Relaxed point defects in Y3Pr2Pt2Bi (I-42m)

Each is one defect in a periodic cell, named by the atoms that it adds and removes. Nearby atoms may have rearranged, and its site needn't be the most stable one. Unless it was free, the lattice is the bulk crystal's, which may come from another functional.

One interstitial H atom (Bi2HPr4Pt4Y6), relaxed in r2SCAN with the lattice free:
17
Lattice="-8.0101 0 0 0 -8.0101 0 12.0152 12.0152 6.8784" pbc="T T T"
Pr 2.752 -2.723 1.582
Y -1.21 -1.203 1.569
Y 1.232 1.24 1.569
Pr -2.73 2.76 1.582
Pt 1.139 -1.109 3.405
Y 4.016 0.018 3.432
Pt -1.117 1.146 3.405
Y 0.011 4.024 3.432
Pt 2.889 2.896 3.459
Pt 5.144 5.151 3.459
Pr 1.275 1.282 5.281
Y 5.237 2.802 5.295
Y 2.795 5.245 5.295
Pr 6.757 6.765 5.281
H 4.016 4.024 6.871
Bi 8.021 4.024 6.871
Bi 4.016 8.029 6.871
